Relaxed structures from a DFT study of Au on Si's site at the 90° Shockley partial in Si (Fd-3m)

They can include metastable forms and reference structures, such as a clean host or a free molecule. Learned potentials proposed many of the starting structures, and made any amorphous part.

The defect in the dipole's cell (AuSi575, charge -1), relaxed in r2SCAN:
576
Lattice="18.8602 -18.9094 0.0129 21.0645 18.9094 -0.0214 0 0 15.3992" pbc="T T T"
Si 19.636 -16.148 0.021
Si 21.824 -15.351 0.021
Si 15.083 -12.965 0.019
Si 21.734 -12.995 0.014
Si 17.301 -12.182 0.018
Si 23.918 -12.17 0.012
Si 10.55 -9.862 0.017
Si 17.269 -9.821 0.013
Si 23.89 -9.831 0.006
Si 19.493 -9.043 0.011
Si 19.524 -6.685 0.01
Si 28.32 -5.97 0.015
Si 8.255 -5.883 0.012
Si 15.071 -5.892 0.005
Si 21.751 -5.899 0.005
Si 28.355 -3.636 0.008
Si 8.181 -3.51 0.001
Si 15.17 -3.527 0.003
Si 21.86 -3.54 0.004
Si 3.669 -2.759 0.026
Si 17.445 -2.754 0.002
Si 17.747 -0.405 0.01
Si 36.594 -0.369 0.025
Si 1.078 0.399 0.038
Si 20.267 2.749 0.003
Si 7.339 2.787 0.003
Si 13.747 2.893 0.016
Si 29.353 3.422 0.038
Si 22.518 3.543 0.001
Si 15.957 3.605 0.006
Si 36.237 3.589 0.005
Si 29.372 5.822 0.017
Si 16.017 5.94 0.009
Si 22.621 5.902 0.002
Si 31.616 6.647 0.003
Si 18.226 6.714 0.004
Si 24.867 6.676 0.003
Si 24.892 9.044 0.004
Si 11.639 9.056 -0.011
Si 18.242 9.061 0.011
Si 13.845 9.823 0.025
Si 27.128 9.826 0.014
Si 20.45 9.855 0.003
Si 20.409 12.213 0.008
Si 27.099 12.203 0.004
Si 15.988 12.993 0.025
Si 22.62 12.997 0.003
Si 22.522 15.357 0.005
Si 18.037 16.173 0.032
Si 34.725 -3.564 0.091
Si 30.552 -2.922 0.125
Si 3.343 -0.399 0.085
Si 7.629 0.425 0.074
Si 13.813 12.153 0.06
Si 13.352 0.612 0.262
Si 31.213 -0.718 0.494
Si 11.138 0.614 1.255
Au 33.283 -0.55 1.74
Si 11.719 -3.423 1.807
Si 27.706 -0.453 1.848
Si 10.58 2.865 1.76
Si 16.321 -16.134 1.946
Si 18.522 -15.34 1.947
Si 18.424 -12.982 1.94
Si 25.017 -12.971 1.923
Si 13.904 -12.239 1.944
Si 20.631 -12.196 1.938
Si 13.897 -9.852 1.932
Si 20.599 -9.839 1.933
Si 27.171 -9.842 1.905
Si 16.137 -9.053 1.94
Si 29.386 -9.128 1.926
Si 9.431 -9.038 1.943
Si 22.806 -9.043 1.933
Si 29.37 -6.818 1.93
Si 16.17 -6.679 1.941
Si 22.837 -6.692 1.929
Si 9.433 -6.634 1.932
Si 18.417 -5.902 1.936
Si 25.052 -5.914 1.921
Si 11.686 -5.821 1.87
Si 25.149 -3.56 1.919
Si 18.523 -3.539 1.937
Si 27.372 -2.803 1.943
Si 14.058 -2.7 1.907
Si 20.775 -2.749 1.925
Si 21.061 -0.398 1.907
Si 23.337 0.388 1.852
Si 37.698 0.412 1.93
Si 23.633 2.738 1.911
Si 4.07 2.756 1.937
Si 16.971 2.756 1.935
Si 32.767 3.405 1.933
Si 19.198 3.548 1.93
Si 25.929 3.484 1.903
Si 6.221 3.598 1.907
Si 12.714 3.728 1.921
Si 32.732 5.813 1.932
Si 19.298 5.903 1.929
Si 25.996 5.862 1.915
Si 12.736 6.035 1.93
Si 8.333 6.75 1.862
Si 14.95 6.738 1.934
Si 21.523 6.699 1.926
Si 28.268 9.026 1.937
Si 14.951 9.065 1.946
Si 21.552 9.06 1.929
Si 23.778 9.846 1.927
Si 17.147 9.856 1.934
Si 17.102 12.201 1.94
Si 23.748 12.212 1.929
Si 19.294 13.002 1.931
Si 25.973 13.008 1.929
Si 19.187 15.356 1.928
Si 21.379 16.148 1.926
Si 21.069 18.508 1.926
Si 31.552 -6.059 2.018
Si 4.825 -3.535 1.954
Si 7.051 -2.707 1.959
Si 14.533 -0.373 2.008
Si 4.474 0.41 2.006
Si 16.752 0.402 1.958
Si 30.434 2.615 2.004
Si 28.258 6.624 1.954
Si 31.507 -3.754 2.08
Si 33.622 -2.894 2.078
Si 6.788 -0.341 2.109
Si 29.958 0.276 2.253
Si 11.235 -0.342 3.464
Si 34.408 0.316 3.688
Si 26.57 0.356 3.731
Si 9.468 3.677 3.696
Si 26.084 -9.078 3.838
Si 12.777 -9.025 3.848
Si 26.087 -6.751 3.848
Si 12.792 -6.627 3.826
Si 21.856 -3.546 3.845
Si 24.084 -2.759 3.837
Si 10.656 -2.648 3.755
Si 24.336 -0.407 3.8
Si 34.027 2.675 3.827
Si 13.688 2.781 3.827
Si 22.532 3.54 3.837
Si 36.222 3.545 3.842
Si 22.632 5.904 3.844
Si 9.449 6.001 3.764
Si 24.88 6.68 3.838
Si 24.909 9.058 3.845
Si 27.142 12.252 3.849
Si 22.507 15.345 3.85
Si 19.644 -16.145 3.873
Si 21.83 -15.345 3.873
Si 15.076 -13.001 3.86
Si 21.732 -12.994 3.864
Si 17.295 -12.203 3.864
Si 23.924 -12.199 3.858
Si 10.547 -9.864 3.865
Si 23.887 -9.856 3.855
Si 17.268 -9.84 3.859
Si 19.491 -9.054 3.858
Si 19.525 -6.695 3.855
Si 28.3 -6.057 3.853
Si 15.055 -5.866 3.864
Si 21.749 -5.902 3.852
Si 8.318 -5.802 3.865
Si 28.317 -3.751 3.866
Si 34.8 -3.643 3.919
Si 15.129 -3.49 3.869
Si 8.305 -3.387 3.857
Si 3.645 -2.767 3.87
Si 17.424 -2.74 3.863
Si 3.327 -0.406 3.875
Si 17.73 -0.392 3.917
Si 36.655 -0.403 3.857
Si 1.094 0.404 3.853
Si 13.433 0.425 3.9
Si 20.003 0.398 3.864
Si 20.279 2.75 3.85
Si 27.011 2.69 3.857
Si 7.294 2.888 3.858
Si 29.353 3.399 3.947
Si 15.905 3.553 3.855
Si 29.37 5.807 3.902
Si 15.994 5.905 3.858
Si 31.613 6.644 3.855
Si 18.209 6.691 3.853
Si 11.642 6.765 3.853
Si 18.233 9.042 3.854
Si 11.635 9.083 3.858
Si 13.853 9.81 3.88
Si 20.441 9.843 3.854
Si 27.15 9.858 3.853
Si 13.834 12.13 3.907
Si 20.402 12.2 3.854
Si 16.02 12.937 3.892
Si 22.611 12.987 3.852
Si 18.088 16.144 3.86
Si 30.451 -2.907 4.016
Si 7.702 0.599 4.126
Si 29.953 -0.643 4.491
Si 9.906 0.604 5.126
Si 27.729 -0.617 5.496
Si 10.446 2.847 5.629
Si 11.707 -3.432 5.74
Si 33.481 -0.425 5.692
Si 23.324 0.4 5.747
Si 8.356 6.743 5.714
Si 16.31 -16.151 5.795
Si 18.513 -15.351 5.799
Si 18.417 -12.993 5.793
Si 25.022 -12.948 5.796
Si 13.943 -12.204 5.783
Si 20.624 -12.205 5.791
Si 13.916 -9.828 5.771
Si 20.588 -9.849 5.786
Si 27.193 -9.834 5.758
Si 22.795 -9.059 5.779
Si 29.399 -9.071 5.793
Si 9.427 -9.042 5.789
Si 16.151 -9.045 5.782
Si 16.181 -6.678 5.777
Si 22.817 -6.712 5.78
Si 29.397 -6.75 5.799
Si 9.429 -6.642 5.788
Si 31.603 -6.008 5.842
Si 18.426 -5.903 5.778
Si 25.027 -5.943 5.772
Si 11.678 -5.828 5.764
Si 4.811 -3.552 5.786
Si 25.089 -3.606 5.773
Si 18.536 -3.544 5.775
Si 27.296 -2.895 5.761
Si 33.711 -2.793 5.813
Si 7.02 -2.708 5.774
Si 14.017 -2.694 5.817
Si 20.787 -2.749 5.772
Si 21.079 -0.4 5.777
Si 4.313 0.406 5.828
Si 16.595 0.407 5.841
Si 37.756 0.405 5.761
Si 16.96 2.749 5.782
Si 4.077 2.771 5.786
Si 23.612 2.751 5.769
Si 19.194 3.541 5.773
Si 25.89 3.519 5.762
Si 32.876 3.501 5.766
Si 6.235 3.626 5.802
Si 12.66 3.579 5.754
Si 12.704 5.922 5.762
Si 19.297 5.901 5.777
Si 25.979 5.887 5.771
Si 32.789 5.877 5.77
Si 14.916 6.69 5.785
Si 21.525 6.69 5.771
Si 28.236 6.655 5.796
Si 14.936 9.028 5.801
Si 28.259 9.044 5.782
Si 21.552 9.051 5.776
Si 17.145 9.805 5.791
Si 23.778 9.834 5.772
Si 17.12 12.141 5.796
Si 23.744 12.199 5.773
Si 19.3 12.984 5.785
Si 25.966 12.993 5.773
Si 19.204 15.341 5.779
Si 21.395 16.144 5.781
Si 21.138 18.513 5.778
Si 31.585 -3.685 5.889
Si 6.522 -0.374 5.886
Si 14.27 -0.333 5.945
Si 30.655 2.662 5.865
Si 31.28 0.355 6.128
Si 9.81 -0.374 7.313
Si 26.78 0.326 7.505
Si 10.403 -2.681 7.599
Si 24.458 -0.411 7.622
Si 34.523 0.366 7.609
Si 9.465 3.671 7.588
Si 9.442 5.994 7.641
Si 19.645 -16.147 7.726
Si 21.831 -15.347 7.724
Si 15.072 -12.995 7.715
Si 21.74 -12.99 7.716
Si 17.293 -12.2 7.718
Si 23.924 -12.162 7.713
Si 10.548 -9.862 7.713
Si 17.262 -9.835 7.713
Si 23.899 -9.821 7.707
Si 19.487 -9.05 7.711
Si 12.784 -9.049 7.696
Si 26.106 -9.041 7.683
Si 12.813 -6.664 7.674
Si 19.519 -6.69 7.709
Si 26.127 -6.701 7.695
Si 8.252 -5.879 7.71
Si 15.069 -5.893 7.704
Si 21.746 -5.901 7.705
Si 28.339 -5.936 7.717
Si 28.385 -3.59 7.72
Si 34.803 -3.633 7.715
Si 8.177 -3.507 7.702
Si 15.169 -3.527 7.702
Si 21.852 -3.542 7.703
Si 3.673 -2.759 7.729
Si 17.444 -2.754 7.7
Si 24.085 -2.753 7.693
Si 17.748 -0.405 7.707
Si 36.734 -0.407 7.69
Si 19.989 0.399 7.683
Si 20.267 2.75 7.701
Si 27.034 2.687 7.651
Si 34.021 2.702 7.705
Si 7.339 2.788 7.703
Si 13.748 2.891 7.716
Si 29.346 3.423 7.721
Si 22.518 3.543 7.696
Si 36.228 3.55 7.707
Si 15.958 3.602 7.705
Si 29.367 5.823 7.709
Si 16.019 5.936 7.709
Si 22.62 5.903 7.701
Si 31.613 6.645 7.691
Si 11.647 6.735 7.682
Si 18.23 6.707 7.708
Si 24.866 6.675 7.699
Si 24.89 9.044 7.703
Si 11.644 9.056 7.689
Si 18.248 9.052 7.718
Si 13.849 9.82 7.726
Si 20.455 9.849 7.705
Si 27.126 9.826 7.71
Si 20.417 12.204 7.709
Si 27.097 12.203 7.703
Si 16.019 12.941 7.706
Si 22.626 12.993 7.704
Si 22.528 15.351 7.706
Si 18.1 16.135 7.706
Si 30.599 -2.862 7.842
Si 3.361 -0.398 7.798
Si 1.107 0.401 7.758
Si 7.624 0.425 7.777
Si 13.826 12.152 7.757
Si 13.352 0.61 7.962
Si 31.148 -0.615 8.317
Si 11.138 0.614 8.954
Si 33.338 -0.606 9.355
Si 11.718 -3.422 9.506
Si 23.324 0.39 9.549
Si 10.581 2.864 9.46
Si 16.324 -16.143 9.647
Si 18.524 -15.344 9.649
Si 18.423 -12.987 9.641
Si 25.025 -12.962 9.623
Si 13.896 -12.251 9.637
Si 20.63 -12.197 9.638
Si 13.891 -9.859 9.629
Si 20.597 -9.841 9.632
Si 27.187 -9.823 9.604
Si 16.131 -9.059 9.638
Si 29.405 -9.101 9.623
Si 9.427 -9.032 9.636
Si 22.805 -9.043 9.632
Si 29.4 -6.781 9.627
Si 16.166 -6.683 9.64
Si 22.834 -6.692 9.628
Si 9.431 -6.63 9.628
Si 18.412 -5.905 9.635
Si 25.049 -5.911 9.62
Si 11.685 -5.82 9.568
Si 25.14 -3.559 9.618
Si 18.518 -3.541 9.636
Si 20.768 -2.75 9.624
Si 27.357 -2.789 9.644
Si 14.058 -2.699 9.607
Si 21.052 -0.399 9.605
Si 27.607 -0.43 9.55
Si 37.712 0.405 9.64
Si 23.627 2.739 9.61
Si 4.076 2.759 9.64
Si 16.974 2.755 9.635
Si 32.736 3.389 9.617
Si 19.201 3.546 9.632
Si 25.922 3.486 9.601
Si 6.227 3.605 9.608
Si 12.715 3.727 9.62
Si 32.72 5.805 9.614
Si 19.3 5.902 9.635
Si 25.991 5.865 9.613
Si 12.738 6.033 9.629
Si 28.253 6.628 9.647
Si 14.953 6.734 9.634
Si 21.525 6.698 9.629
Si 8.343 6.764 9.561
Si 28.266 9.029 9.633
Si 14.955 9.061 9.645
Si 21.552 9.059 9.635
Si 23.778 9.844 9.629
Si 17.151 9.853 9.64
Si 17.11 12.198 9.649
Si 23.747 12.21 9.634
Si 19.303 12.992 9.636
Si 25.972 13.006 9.632
Si 19.2 15.343 9.635
Si 21.387 16.144 9.63
Si 21.082 18.505 9.641
Si 31.593 -6.017 9.717
Si 4.823 -3.536 9.659
Si 33.745 -2.893 9.657
Si 7.049 -2.707 9.663
Si 14.536 -0.373 9.707
Si 4.478 0.413 9.72
Si 16.756 0.401 9.657
Si 30.386 2.643 9.711
Si 31.573 -3.692 9.778
Si 6.79 -0.34 9.817
Si 29.804 0.332 9.963
Si 11.237 -0.343 11.163
Si 34.244 0.344 11.359
Si 9.471 3.679 11.395
Si 26.087 -9.075 11.536
Si 12.775 -9.025 11.545
Si 26.09 -6.748 11.544
Si 12.791 -6.627 11.524
Si 28.304 -6.049 11.547
Si 28.327 -3.742 11.549
Si 21.847 -3.549 11.544
Si 24.072 -2.76 11.536
Si 10.657 -2.648 11.455
Si 24.299 -0.405 11.51
Si 36.552 -0.405 11.503
Si 26.518 0.365 11.452
Si 33.983 2.711 11.517
Si 13.69 2.781 11.526
Si 22.532 3.538 11.54
Si 36.206 3.538 11.537
Si 22.633 5.903 11.547
Si 9.452 6.003 11.463
Si 24.881 6.679 11.541
Si 31.603 6.654 11.539
Si 11.644 6.768 11.55
Si 24.91 9.057 11.547
Si 19.643 -16.146 11.576
Si 21.83 -15.345 11.574
Si 15.063 -13.005 11.559
Si 21.732 -12.994 11.564
Si 17.286 -12.21 11.562
Si 23.924 -12.198 11.557
Si 10.543 -9.857 11.555
Si 23.888 -9.855 11.553
Si 17.261 -9.846 11.558
Si 19.486 -9.059 11.556
Si 19.52 -6.699 11.554
Si 15.054 -5.866 11.562
Si 21.744 -5.905 11.551
Si 8.319 -5.803 11.565
Si 34.794 -3.59 11.628
Si 15.129 -3.49 11.568
Si 8.306 -3.389 11.557
Si 3.639 -2.767 11.577
Si 17.423 -2.741 11.564
Si 3.318 -0.406 11.587
Si 17.732 -0.392 11.619
Si 1.078 0.401 11.575
Si 13.435 0.424 11.599
Si 20.006 0.396 11.568
Si 20.28 2.748 11.553
Si 26.991 2.695 11.562
Si 7.297 2.89 11.558
Si 15.907 3.553 11.555
Si 29.357 5.824 11.603
Si 15.996 5.904 11.559
Si 18.208 6.695 11.557
Si 18.23 9.049 11.565
Si 11.639 9.087 11.556
Si 13.857 9.81 11.575
Si 20.439 9.846 11.561
Si 27.15 9.857 11.554
Si 13.841 12.13 11.605
Si 20.397 12.205 11.568
Si 27.143 12.25 11.55
Si 16.01 12.973 11.583
Si 22.608 12.988 11.558
Si 22.498 15.346 11.562
Si 18.09 16.155 11.557
Si 30.462 -2.886 11.707
Si 29.326 3.424 11.659
Si 7.707 0.6 11.828
Si 29.898 -0.629 12.154
Si 9.911 0.606 12.826
Si 27.703 -0.629 13.191
Si 10.448 2.849 13.328
Si 11.709 -3.433 13.44
Si 33.402 -0.38 13.394
Si 8.356 6.742 13.412
Si 16.289 -16.145 13.493
Si 18.5 -15.355 13.495
Si 18.409 -12.995 13.491
Si 25.022 -12.949 13.495
Si 13.939 -12.197 13.483
Si 20.618 -12.209 13.489
Si 20.585 -9.853 13.484
Si 13.915 -9.824 13.469
Si 27.192 -9.835 13.456
Si 22.792 -9.063 13.477
Si 29.398 -9.073 13.489
Si 9.429 -9.045 13.489
Si 16.151 -9.042 13.48
Si 29.395 -6.753 13.494
Si 16.181 -6.676 13.476
Si 22.813 -6.717 13.476
Si 9.431 -6.644 13.487
Si 25.023 -5.95 13.468
Si 31.602 -6.013 13.533
Si 18.427 -5.902 13.479
Si 11.679 -5.829 13.464
Si 4.811 -3.553 13.487
Si 25.083 -3.614 13.464
Si 18.536 -3.544 13.476
Si 27.29 -2.91 13.451
Si 20.787 -2.75 13.474
Si 7.021 -2.71 13.474
Si 14.018 -2.694 13.517
Si 33.683 -2.749 13.535
Si 21.077 -0.401 13.486
Si 4.317 0.406 13.529
Si 16.596 0.407 13.543
Si 23.32 0.4 13.466
Si 37.631 0.398 13.46
Si 16.96 2.75 13.483
Si 4.078 2.77 13.486
Si 23.611 2.751 13.475
Si 19.195 3.54 13.474
Si 25.887 3.52 13.474
Si 6.235 3.626 13.501
Si 12.662 3.581 13.453
Si 32.843 3.55 13.453
Si 12.705 5.926 13.461
Si 19.297 5.9 13.478
Si 25.979 5.888 13.476
Si 32.773 5.91 13.457
Si 14.917 6.694 13.484
Si 21.525 6.69 13.473
Si 28.236 6.66 13.505
Si 14.934 9.033 13.501
Si 28.259 9.047 13.486
Si 21.552 9.052 13.478
Si 17.134 9.836 13.491
Si 23.779 9.834 13.474
Si 17.094 12.185 13.508
Si 23.743 12.2 13.476
Si 19.282 13.007 13.492
Si 25.966 12.992 13.474
Si 19.17 15.368 13.506
Si 21.371 16.151 13.49
Si 21.058 18.513 13.474
Si 31.576 -3.695 13.58
Si 6.525 -0.375 13.585
Si 14.271 -0.333 13.645
Si 30.633 2.68 13.562
Si 31.201 0.364 13.78
Si 9.813 -0.374 15.012
Si 26.815 0.317 15.222
Si 10.405 -2.682 15.298
Si 24.48 -0.413 15.331
Si 34.381 0.522 15.305
Si 9.465 3.671 15.287
Si 9.441 5.993 15.34
Si 26.095 -9.057 15.381
Si 12.786 -9.048 15.398
Si 12.814 -6.663 15.375
Si 26.112 -6.722 15.393
Si 24.096 -2.754 15.392
Si 19.988 0.399 15.39
Si 27.045 2.682 15.357
Si 34.015 2.822 15.376
Si 11.645 6.735 15.38
